Relaxed structures from a DFT study of AsH3 adsorbed on bare cubic TaN(100), distorted

They can include metastable forms and reference structures, such as a clean host or a free molecule. Learned potentials proposed many of the starting structures, and made any amorphous part.

A slab (48 N and 48 Ta atoms), relaxed in rev-vdW-DF2 with the first 32 atoms held:
96
Lattice="12.4534 0 0 0 12.4534 0 0 0 22.0792" pbc="T T F"
N 0 0 5.018
N 3.113 0 5.018
N 6.226 0 5.018
N 9.339 0 5.018
Ta 1.557 1.557 5.018
Ta 4.67 1.557 5.018
Ta 7.783 1.557 5.018
Ta 10.897 1.557 5.018
N 0 3.113 5.018
N 3.113 3.113 5.018
N 6.226 3.113 5.018
N 9.339 3.113 5.018
Ta 1.557 4.67 5.018
Ta 4.67 4.67 5.018
Ta 7.783 4.67 5.018
Ta 10.897 4.67 5.018
N 0 6.226 5.018
N 3.113 6.226 5.018
N 6.226 6.226 5.018
N 9.339 6.226 5.018
Ta 1.557 7.783 5.018
Ta 4.67 7.783 5.018
Ta 7.783 7.783 5.018
Ta 10.897 7.783 5.018
N 0 9.339 5.018
N 3.113 9.339 5.018
N 6.226 9.339 5.018
N 9.339 9.339 5.018
Ta 1.557 10.897 5.018
Ta 4.67 10.897 5.018
Ta 7.783 10.897 5.018
Ta 10.897 10.897 5.018
N 4.646 1.375 7.15
N 1.581 1.738 7.15
N 1.581 4.489 7.15
N 4.646 4.851 7.149
N 4.645 7.602 7.149
N 1.581 7.964 7.149
N 1.581 10.716 7.149
N 4.646 11.078 7.149
Ta 0.13 0 7.24
Ta 2.931 0 7.177
Ta 9.195 0 7.161
N 10.887 1.388 7.165
N 7.793 1.726 7.165
Ta 3.296 3.113 7.177
Ta 6.096 3.113 7.24
Ta 9.485 3.114 7.161
N 7.792 4.501 7.165
N 10.888 4.839 7.165
Ta 0.13 6.227 7.24
Ta 2.931 6.227 7.177
Ta 9.195 6.226 7.161
N 10.887 7.614 7.165
N 7.793 7.952 7.165
Ta 3.296 9.34 7.177
Ta 6.096 9.34 7.24
Ta 9.485 9.34 7.161
N 7.793 10.728 7.165
N 10.887 11.066 7.165
Ta 6.33 0 7.261
Ta 12.35 3.113 7.26
Ta 6.33 6.227 7.26
Ta 12.35 9.34 7.26
Ta 4.754 1.545 9.264
Ta 7.688 1.479 9.274
Ta 1.472 1.569 9.265
Ta 10.991 1.636 9.274
Ta 10.991 4.592 9.274
Ta 1.472 4.658 9.265
Ta 4.755 4.683 9.265
Ta 7.689 4.749 9.274
Ta 7.688 7.705 9.274
Ta 1.472 7.796 9.264
Ta 4.755 7.771 9.265
Ta 10.991 7.862 9.274
Ta 10.991 10.818 9.274
Ta 1.472 10.884 9.264
Ta 4.755 10.908 9.264
Ta 7.689 10.975 9.274
N 3.084 0 9.43
N 9.341 0 9.413
N 3.142 3.114 9.43
N 9.338 3.114 9.413
N 3.084 6.227 9.43
N 9.341 6.227 9.413
N 3.142 9.34 9.431
N 9.338 9.34 9.413
N 12.422 0 9.621
N 6.258 3.114 9.622
N 12.422 6.227 9.622
N 6.258 9.34 9.622
N 6.185 0 9.768
N 0.04 3.114 9.77
N 6.186 6.227 9.77
N 0.04 9.34 9.769

A slab (48 N and 48 Ta atoms), relaxed in vdW-DF2 with the first 32 atoms held:
96
Lattice="12.7711 0 0 0 12.7711 0 0 0 22.6424" pbc="T T F"
N 0 0 5.146
N 3.193 0 5.146
N 6.385 0 5.146
N 9.578 0 5.146
Ta 1.596 1.596 5.146
Ta 4.789 1.596 5.146
Ta 7.981 1.596 5.146
Ta 11.175 1.596 5.146
N 0 3.193 5.146
N 3.193 3.193 5.146
N 6.385 3.193 5.146
N 9.578 3.193 5.146
Ta 1.596 4.789 5.146
Ta 4.789 4.789 5.146
Ta 7.981 4.789 5.146
Ta 11.175 4.789 5.146
N 0 6.385 5.146
N 3.193 6.385 5.146
N 6.385 6.385 5.146
N 9.578 6.385 5.146
Ta 1.596 7.981 5.146
Ta 4.789 7.981 5.146
Ta 7.981 7.981 5.146
Ta 11.175 7.981 5.146
N 0 9.578 5.146
N 3.193 9.578 5.146
N 6.385 9.578 5.146
N 9.578 9.578 5.146
Ta 1.596 11.175 5.146
Ta 4.789 11.175 5.146
Ta 7.981 11.175 5.146
Ta 11.175 11.175 5.146
Ta 9.447 0 7.324
N 4.731 1.405 7.321
N 1.654 1.788 7.321
Ta 9.71 3.193 7.324
N 1.654 4.597 7.321
N 4.731 4.981 7.321
Ta 9.447 6.385 7.324
N 4.731 7.79 7.321
N 1.654 8.174 7.321
Ta 9.71 9.578 7.324
N 1.654 10.983 7.32
N 4.731 11.367 7.32
Ta 0.161 0 7.408
Ta 2.95 0 7.377
N 11.162 1.429 7.382
N 7.994 1.765 7.382
Ta 3.435 3.193 7.377
Ta 6.225 3.193 7.408
N 7.993 4.621 7.382
N 11.163 4.957 7.383
Ta 0.16 6.386 7.408
Ta 2.95 6.385 7.376
N 11.162 7.814 7.382
N 7.994 8.15 7.382
Ta 3.435 9.579 7.377
Ta 6.225 9.578 7.408
N 7.994 11.007 7.382
N 11.163 11.343 7.382
Ta 6.46 0 7.483
Ta 12.697 3.193 7.483
Ta 6.459 6.386 7.483
Ta 12.697 9.578 7.483
Ta 4.932 1.489 9.532
Ta 1.452 1.704 9.532
Ta 1.453 4.681 9.532
Ta 4.932 4.897 9.532
Ta 4.933 7.874 9.532
Ta 1.453 8.09 9.532
Ta 1.453 11.067 9.532
Ta 4.932 11.282 9.531
N 3.175 0 9.593
N 9.529 0 9.601
Ta 7.832 1.452 9.558
Ta 11.324 1.742 9.558
N 3.21 3.193 9.593
N 9.627 3.193 9.601
Ta 11.324 4.644 9.558
Ta 7.832 4.934 9.558
N 3.175 6.386 9.593
N 9.529 6.386 9.602
Ta 7.832 7.837 9.558
Ta 11.324 8.127 9.558
N 3.21 9.578 9.593
N 9.626 9.578 9.601
Ta 11.324 11.03 9.558
Ta 7.832 11.319 9.558
N 12.735 0 9.799
N 6.421 3.193 9.799
N 12.735 6.386 9.799
N 6.421 9.578 9.799
N 6.358 0 10.277
N 0.026 3.193 10.278
N 6.359 6.386 10.279
N 0.026 9.578 10.278

A slab (48 N and 48 Ta atoms), relaxed in RPBE with the first 32 atoms held:
96
Lattice="12.5552 0 0 0 12.5552 0 0 0 22.2596" pbc="T T F"
N 0 0 5.059
N 3.139 0 5.059
N 6.277 0 5.059
N 9.416 0 5.059
Ta 1.569 1.569 5.059
Ta 4.708 1.569 5.059
Ta 7.846 1.569 5.059
Ta 10.986 1.569 5.059
N 0 3.139 5.059
N 3.139 3.139 5.059
N 6.277 3.139 5.059
N 9.416 3.139 5.059
Ta 1.569 4.708 5.059
Ta 4.708 4.708 5.059
Ta 7.846 4.708 5.059
Ta 10.986 4.708 5.059
N 0 6.277 5.059
N 3.139 6.277 5.059
N 6.277 6.277 5.059
N 9.416 6.277 5.059
Ta 1.569 7.846 5.059
Ta 4.708 7.846 5.059
Ta 7.846 7.846 5.059
Ta 10.986 7.846 5.059
N 0 9.416 5.059
N 3.139 9.416 5.059
N 6.277 9.416 5.059
N 9.416 9.416 5.059
Ta 1.569 10.986 5.059
Ta 4.708 10.986 5.059
Ta 7.846 10.986 5.059
Ta 10.986 10.986 5.059
Ta 9.277 0 7.209
N 4.666 1.386 7.192
N 10.972 1.398 7.226
N 7.86 1.741 7.227
N 1.611 1.752 7.192
Ta 9.555 3.139 7.209
N 1.611 4.525 7.192
N 7.859 4.537 7.227
N 4.666 4.891 7.192
N 10.973 4.88 7.227
Ta 9.277 6.277 7.209
N 4.666 7.664 7.192
N 10.972 7.675 7.227
N 1.612 8.03 7.192
N 7.86 8.018 7.226
Ta 9.555 9.416 7.209
N 1.611 10.802 7.192
N 7.86 10.814 7.227
N 4.666 11.169 7.191
N 10.972 11.157 7.226
Ta 0.137 0 7.278
Ta 2.935 0 7.251
Ta 6.363 0 7.293
Ta 3.342 3.139 7.251
Ta 6.141 3.139 7.278
Ta 12.469 3.139 7.293
Ta 0.137 6.278 7.278
Ta 2.935 6.277 7.251
Ta 6.363 6.277 7.293
Ta 3.342 9.416 7.251
Ta 6.141 9.416 7.278
Ta 12.469 9.416 7.293
Ta 4.819 1.496 9.33
Ta 7.718 1.457 9.343
Ta 1.458 1.644 9.33
Ta 11.114 1.683 9.343
Ta 1.458 4.634 9.33
Ta 11.114 4.595 9.343
Ta 4.819 4.783 9.33
Ta 7.718 4.822 9.343
Ta 7.718 7.734 9.343
Ta 4.819 7.773 9.33
Ta 1.458 7.921 9.33
Ta 11.114 7.96 9.343
Ta 1.458 10.912 9.33
Ta 11.114 10.872 9.343
Ta 4.819 11.059 9.33
Ta 7.718 11.099 9.343
N 3.1 0 9.498
N 9.397 0 9.475
N 3.177 3.139 9.499
N 9.435 3.139 9.475
N 3.1 6.278 9.498
N 9.397 6.278 9.476
N 3.177 9.416 9.499
N 9.435 9.416 9.475
N 12.529 0 9.665
N 6.303 3.139 9.666
N 12.529 6.278 9.666
N 6.303 9.416 9.666
N 6.249 0 10.011
N 0.027 3.139 10.013
N 6.25 6.278 10.013
N 0.027 9.416 10.012

A slab (1 As, 3 H, 48 N and 48 Ta atoms), relaxed in rev-vdW-DF2 with the first 32 atoms held:
100
Lattice="12.4534 0 0 0 12.4534 0 0 0 22.0792" pbc="T T F"
N 0 0 5.018
N 3.113 0 5.018
N 6.226 0 5.018
N 9.339 0 5.018
Ta 1.557 1.557 5.018
Ta 4.67 1.557 5.018
Ta 7.783 1.557 5.018
Ta 10.897 1.557 5.018
N 0 3.113 5.018
N 3.113 3.113 5.018
N 6.226 3.113 5.018
N 9.339 3.113 5.018
Ta 1.557 4.67 5.018
Ta 4.67 4.67 5.018
Ta 7.783 4.67 5.018
Ta 10.897 4.67 5.018
N 0 6.226 5.018
N 3.113 6.226 5.018
N 6.226 6.226 5.018
N 9.339 6.226 5.018
Ta 1.557 7.783 5.018
Ta 4.67 7.783 5.018
Ta 7.783 7.783 5.018
Ta 10.897 7.783 5.018
N 0 9.339 5.018
N 3.113 9.339 5.018
N 6.226 9.339 5.018
N 9.339 9.339 5.018
Ta 1.557 10.897 5.018
Ta 4.67 10.897 5.018
Ta 7.783 10.897 5.018
Ta 10.897 10.897 5.018
N 1.578 1.737 7.147
N 1.575 4.492 7.142
N 7.775 4.496 7.107
N 4.696 4.847 7.069
N 10.893 4.837 7.149
N 4.675 7.597 7.136
N 7.77 7.946 7.114
N 1.574 10.713 7.147
N 4.627 1.377 7.152
N 10.875 1.389 7.169
N 7.791 1.717 7.169
Ta 3.301 3.135 7.194
Ta 9.472 3.124 7.172
Ta 12.348 3.109 7.249
Ta 0.137 6.227 7.227
Ta 2.967 6.204 7.186
Ta 9.183 6.225 7.167
N 10.89 7.613 7.15
N 1.589 7.944 7.154
Ta 3.285 9.335 7.178
Ta 9.464 9.324 7.177
N 7.784 10.724 7.172
N 4.629 11.081 7.158
N 10.882 11.054 7.169
Ta 9.19 12.444 7.157
Ta 0.12 12.451 7.223
Ta 2.912 12.451 7.179
Ta 6.086 3.13 7.273
Ta 6.383 6.203 7.306
Ta 6.097 9.335 7.26
Ta 12.352 9.334 7.257
Ta 6.32 12.449 7.252
Ta 4.693 7.876 9.245
Ta 4.755 1.525 9.264
Ta 7.683 1.476 9.273
Ta 1.469 1.599 9.259
Ta 10.995 1.627 9.276
Ta 1.453 4.626 9.257
Ta 10.993 4.579 9.259
N 9.439 6.226 9.338
Ta 1.466 7.82 9.265
Ta 10.994 7.867 9.261
Ta 10.995 10.816 9.276
Ta 1.474 10.856 9.263
Ta 4.747 10.927 9.272
Ta 7.688 10.98 9.28
N 3.075 -0.001 9.422
N 3.099 3.068 9.44
N 9.348 3.104 9.415
Ta 4.673 4.629 9.419
Ta 7.725 4.786 9.384
N 3.057 6.237 9.404
Ta 7.722 7.674 9.381
N 9.347 9.347 9.427
N 9.343 12.452 9.41
N 6.058 6.247 9.515
N 3.125 9.371 9.483
N 6.276 3.108 9.57
N 12.442 6.228 9.588
N 6.26 9.346 9.61
N 12.431 12.448 9.603
N 0.02 3.102 9.815
N 0.026 9.343 9.806
N 6.188 12.451 9.787
H 4.6 4.537 11.208
As 7.852 6.226 11.673
H 9.091 6.241 12.56
H 6.765 6.204 12.736

A slab (1 As, 3 H, 48 N and 48 Ta atoms), relaxed in vdW-DF2 with the first 32 atoms held:
100
Lattice="12.7711 0 0 0 12.7711 0 0 0 22.6424" pbc="T T F"
N 0 0 5.146
N 3.193 0 5.146
N 6.385 0 5.146
N 9.578 0 5.146
Ta 1.596 1.596 5.146
Ta 4.789 1.596 5.146
Ta 7.981 1.596 5.146
Ta 11.175 1.596 5.146
N 0 3.193 5.146
N 3.193 3.193 5.146
N 6.385 3.193 5.146
N 9.578 3.193 5.146
Ta 1.596 4.789 5.146
Ta 4.789 4.789 5.146
Ta 7.981 4.789 5.146
Ta 11.175 4.789 5.146
N 0 6.385 5.146
N 3.193 6.385 5.146
N 6.385 6.385 5.146
N 9.578 6.385 5.146
Ta 1.596 7.981 5.146
Ta 4.789 7.981 5.146
Ta 7.981 7.981 5.146
Ta 11.175 7.981 5.146
N 0 9.578 5.146
N 3.193 9.578 5.146
N 6.385 9.578 5.146
N 9.578 9.578 5.146
Ta 1.596 11.175 5.146
Ta 4.789 11.175 5.146
Ta 7.981 11.175 5.146
Ta 11.175 11.175 5.146
N 4.845 5.003 7.221
N 4.729 1.436 7.327
N 1.655 1.76 7.329
Ta 9.736 3.166 7.32
N 1.654 4.568 7.326
N 8.043 4.708 7.279
N 11.16 4.958 7.329
N 4.805 7.763 7.323
N 1.676 8.126 7.345
N 7.817 8.095 7.252
N 1.669 10.976 7.338
N 4.708 11.388 7.324
Ta 9.411 12.768 7.32
N 11.153 1.375 7.392
N 8.001 1.784 7.394
Ta 3.45 3.245 7.395
Ta 6.246 3.235 7.448
Ta 3.021 6.342 7.379
Ta 0.207 6.356 7.387
Ta 9.511 6.546 7.377
N 11.314 7.841 7.374
Ta 9.607 9.381 7.368
Ta 3.419 9.561 7.363
Ta 6.207 9.594 7.436
N 8.012 10.972 7.386
N 11.106 11.215 7.362
Ta 0.14 12.726 7.398
Ta 2.94 12.754 7.368
Ta 6.454 0.002 7.466
Ta 12.703 3.158 7.461
Ta 12.747 9.565 7.521
Ta 6.539 6.34 7.618
Ta 4.944 1.492 9.532
Ta 1.459 1.691 9.53
Ta 1.43 4.647 9.526
Ta 11.312 4.627 9.515
Ta 4.864 8.15 9.506
Ta 11.311 10.983 9.548
Ta 4.916 11.308 9.535
N 3.182 0.011 9.578
Ta 7.843 1.449 9.557
Ta 11.322 1.711 9.555
N 3.173 3.137 9.63
N 9.633 3.174 9.604
N 3.148 6.341 9.569
N 9.723 6.329 9.561
Ta 1.471 8.054 9.55
Ta 11.349 8.071 9.561
N 9.625 9.542 9.642
Ta 1.457 11.028 9.557
Ta 7.819 11.319 9.561
N 9.53 12.745 9.594
Ta 4.776 4.787 9.7
Ta 7.894 4.926 9.674
Ta 7.974 7.805 9.679
N 3.219 9.608 9.685
N 6.466 3.186 9.791
N 0.018 6.36 9.783
N 6.166 6.443 9.849
N 6.436 9.589 9.838
N 12.725 12.726 9.774
N 6.363 0.008 10.291
N 0.004 3.16 10.274
N 0.026 9.553 10.294
H 4.706 4.64 11.485
As 8.09 6.365 12.023
H 9.333 6.346 12.911
H 7.002 6.404 13.089

A slab (1 As, 3 H, 48 N and 48 Ta atoms), relaxed in RPBE with the first 32 atoms held:
100
Lattice="12.5552 0 0 0 12.5552 0 0 0 22.2596" pbc="T T F"
N 0 0 5.059
N 3.139 0 5.059
N 6.277 0 5.059
N 9.416 0 5.059
Ta 1.569 1.569 5.059
Ta 4.708 1.569 5.059
Ta 7.846 1.569 5.059
Ta 10.986 1.569 5.059
N 0 3.139 5.059
N 3.139 3.139 5.059
N 6.277 3.139 5.059
N 9.416 3.139 5.059
Ta 1.569 4.708 5.059
Ta 4.708 4.708 5.059
Ta 7.846 4.708 5.059
Ta 10.986 4.708 5.059
N 0 6.277 5.059
N 3.139 6.277 5.059
N 6.277 6.277 5.059
N 9.416 6.277 5.059
Ta 1.569 7.846 5.059
Ta 4.708 7.846 5.059
Ta 7.846 7.846 5.059
Ta 10.986 7.846 5.059
N 0 9.416 5.059
N 3.139 9.416 5.059
N 6.277 9.416 5.059
N 9.416 9.416 5.059
Ta 1.569 10.986 5.059
Ta 4.708 10.986 5.059
Ta 7.846 10.986 5.059
Ta 10.986 10.986 5.059
N 4.746 4.894 7.117
N 4.642 1.388 7.194
N 10.957 1.397 7.227
N 7.865 1.733 7.226
N 1.605 1.752 7.191
Ta 9.551 3.156 7.22
N 1.602 4.532 7.19
N 7.84 4.535 7.165
N 10.987 4.88 7.204
Ta 9.267 6.278 7.223
N 4.727 7.65 7.181
N 10.987 7.672 7.208
N 1.618 8.004 7.202
N 7.827 8.006 7.171
Ta 3.324 9.401 7.24
Ta 9.539 9.389 7.225
N 1.604 10.796 7.196
N 7.857 10.807 7.234
N 10.96 11.141 7.229
N 4.641 11.174 7.2
Ta 9.261 12.544 7.208
Ta 2.916 12.551 7.248
Ta 12.465 3.133 7.284
Ta 3.343 3.171 7.261
Ta 6.137 3.154 7.32
Ta 0.148 6.278 7.272
Ta 2.992 6.253 7.252
Ta 6.148 9.414 7.308
Ta 12.472 9.409 7.294
Ta 6.351 12.549 7.28
Ta 0.119 12.55 7.269
Ta 6.445 6.249 7.391
Ta 4.816 1.497 9.329
Ta 7.713 1.46 9.34
Ta 1.46 1.649 9.325
Ta 11.108 1.669 9.342
Ta 1.444 4.628 9.323
Ta 11.107 4.597 9.324
Ta 1.46 7.917 9.331
Ta 11.112 7.945 9.328
Ta 4.736 7.951 9.302
Ta 1.467 10.903 9.333
Ta 11.111 10.868 9.344
Ta 4.809 11.061 9.335
N 9.527 6.273 9.414
Ta 7.714 11.1 9.352
N 3.098 -0.001 9.488
N 3.124 3.086 9.518
N 9.443 3.128 9.481
Ta 4.713 4.667 9.496
Ta 7.786 4.843 9.47
N 3.076 6.286 9.467
Ta 7.786 7.717 9.464
N 9.442 9.42 9.493
N 9.395 12.552 9.475
N 6.328 3.129 9.64
N 6.091 6.303 9.619
N 3.163 9.453 9.571
N 0.001 6.278 9.655
N 6.311 9.425 9.685
N 12.527 12.546 9.661
N 6.24 0 10.013
N 0.012 3.127 10.012
N 0.02 9.414 10.006
H 4.627 4.559 11.284
As 7.923 6.281 11.787
H 9.156 6.296 12.685
H 6.84 6.268 12.858

A slab (48 N and 48 Ta atoms), relaxed in rev-vdW-DF2 with the first 32 atoms held:
96
Lattice="12.4534 0 0 0 12.4534 0 0 0 22.0792" pbc="T T F"
N 0 0 5.018
N 3.113 0 5.018
N 6.226 0 5.018
N 9.339 0 5.018
Ta 1.557 1.557 5.018
Ta 4.67 1.557 5.018
Ta 7.783 1.557 5.018
Ta 10.897 1.557 5.018
N 0 3.113 5.018
N 3.113 3.113 5.018
N 6.226 3.113 5.018
N 9.339 3.113 5.018
Ta 1.557 4.67 5.018
Ta 4.67 4.67 5.018
Ta 7.783 4.67 5.018
Ta 10.897 4.67 5.018
N 0 6.226 5.018
N 3.113 6.226 5.018
N 6.226 6.226 5.018
N 9.339 6.226 5.018
Ta 1.557 7.783 5.018
Ta 4.67 7.783 5.018
Ta 7.783 7.783 5.018
Ta 10.897 7.783 5.018
N 0 9.339 5.018
N 3.113 9.339 5.018
N 6.226 9.339 5.018
N 9.339 9.339 5.018
Ta 1.557 10.897 5.018
Ta 4.67 10.897 5.018
Ta 7.783 10.897 5.018
Ta 10.897 10.897 5.018
Ta 0.124 0 7.247
Ta 2.94 -0.001 7.172
Ta 9.185 0 7.166
N 4.651 1.378 7.155
N 10.885 1.383 7.162
N 1.577 1.735 7.153
N 7.798 1.73 7.159
Ta 3.285 3.114 7.17
Ta 9.497 3.113 7.164
N 1.577 4.492 7.152
N 7.798 4.496 7.16
N 4.652 4.849 7.155
N 10.885 4.844 7.161
Ta 0.125 6.227 7.247
Ta 2.941 6.226 7.173
Ta 9.185 6.226 7.165
N 4.652 7.604 7.154
N 10.885 7.609 7.161
N 1.577 7.961 7.153
N 7.798 7.956 7.159
Ta 3.285 9.34 7.171
Ta 6.106 9.339 7.25
Ta 9.498 9.34 7.164
N 1.577 10.718 7.153
N 7.797 10.723 7.159
N 4.652 11.076 7.154
N 10.885 11.07 7.161
Ta 6.339 0 7.258
Ta 6.106 3.113 7.25
Ta 12.344 3.113 7.258
Ta 6.339 6.227 7.258
Ta 12.345 9.339 7.257
Ta 1.477 1.545 9.264
Ta 7.7 1.504 9.267
Ta 4.758 1.584 9.268
Ta 10.99 1.62 9.272
Ta 4.756 4.642 9.267
Ta 10.99 4.605 9.271
Ta 1.477 4.68 9.264
Ta 7.699 4.723 9.267
Ta 7.699 7.732 9.268
Ta 1.476 7.774 9.264
Ta 4.756 7.81 9.266
Ta 10.989 7.847 9.271
Ta 10.99 10.833 9.272
Ta 1.475 10.906 9.264
Ta 4.756 10.87 9.267
Ta 7.7 10.949 9.267
N 3.096 -0.001 9.421
N 9.337 -0.001 9.417
N 3.133 3.113 9.435
N 9.347 3.114 9.423
N 3.096 6.226 9.422
N 9.336 6.227 9.416
N 3.133 9.34 9.436
N 9.346 9.34 9.423
N 12.42 6.227 9.648
N 6.186 0 9.709
N 12.421 0 9.651
N 0.044 3.112 9.733
N 6.269 3.113 9.669
N 6.185 6.227 9.708
N 0.043 9.339 9.737
N 6.268 9.34 9.67

A slab (48 N and 48 Ta atoms), relaxed in vdW-DF2 with the first 32 atoms held:
96
Lattice="12.7711 0 0 0 12.7711 0 0 0 22.6424" pbc="T T F"
N 0 0 5.146
N 3.193 0 5.146
N 6.385 0 5.146
N 9.578 0 5.146
Ta 1.596 1.596 5.146
Ta 4.789 1.596 5.146
Ta 7.981 1.596 5.146
Ta 11.175 1.596 5.146
N 0 3.193 5.146
N 3.193 3.193 5.146
N 6.385 3.193 5.146
N 9.578 3.193 5.146
Ta 1.596 4.789 5.146
Ta 4.789 4.789 5.146
Ta 7.981 4.789 5.146
Ta 11.175 4.789 5.146
N 0 6.385 5.146
N 3.193 6.385 5.146
N 6.385 6.385 5.146
N 9.578 6.385 5.146
Ta 1.596 7.981 5.146
Ta 4.789 7.981 5.146
Ta 7.981 7.981 5.146
Ta 11.175 7.981 5.146
N 0 9.578 5.146
N 3.193 9.578 5.146
N 6.385 9.578 5.146
N 9.578 9.578 5.146
Ta 1.596 11.175 5.146
Ta 4.789 11.175 5.146
Ta 7.981 11.175 5.146
Ta 11.175 11.175 5.146
N 4.727 1.391 7.324
N 1.66 1.804 7.323
Ta 9.652 3.32 7.332
N 1.647 4.621 7.33
N 4.738 4.957 7.33
Ta 9.505 6.258 7.331
N 4.727 7.774 7.323
N 1.658 8.188 7.323
Ta 9.649 9.71 7.333
N 1.647 11.006 7.332
N 4.739 11.343 7.331
Ta 9.508 12.64 7.333
Ta 0.184 0.031 7.406
Ta 2.952 0.013 7.378
N 11.122 1.495 7.354
N 8.036 1.695 7.354
Ta 3.435 3.179 7.378
Ta 6.204 3.162 7.408
N 7.895 4.626 7.388
N 11.263 4.952 7.389
Ta 0.182 6.416 7.408
Ta 2.951 6.399 7.378
N 11.123 7.884 7.354
N 8.035 8.083 7.354
Ta 6.202 9.547 7.406
Ta 3.434 9.565 7.378
N 7.888 11.014 7.385
N 11.268 11.336 7.387
Ta 12.721 3.209 7.508
Ta 6.436 6.37 7.508
Ta 12.722 9.594 7.509
Ta 6.436 12.757 7.51
Ta 7.84 1.439 9.543
Ta 4.941 1.467 9.547
Ta 1.446 1.726 9.547
Ta 11.318 1.755 9.542
Ta 4.934 4.89 9.55
Ta 7.838 7.825 9.542
Ta 4.94 7.852 9.546
Ta 1.445 8.11 9.547
Ta 11.316 8.14 9.543
N 3.204 3.198 9.591
N 9.612 3.197 9.602
Ta 1.454 4.688 9.55
Ta 11.323 4.652 9.577
Ta 7.836 4.927 9.575
N 3.182 6.38 9.592
N 9.546 6.384 9.6
N 3.204 9.582 9.592
N 9.609 9.581 9.602
Ta 11.321 11.037 9.575
Ta 1.453 11.073 9.551
Ta 4.933 11.275 9.55
Ta 7.837 11.311 9.574
N 3.183 12.767 9.592
N 9.548 12.77 9.601
N 12.734 0.017 9.787
N 6.422 3.176 9.791
N 12.734 6.403 9.79
N 6.421 9.561 9.789
N 0.02 3.202 10.299
N 6.368 6.377 10.297
N 0.019 9.587 10.297
N 6.367 12.762 10.296
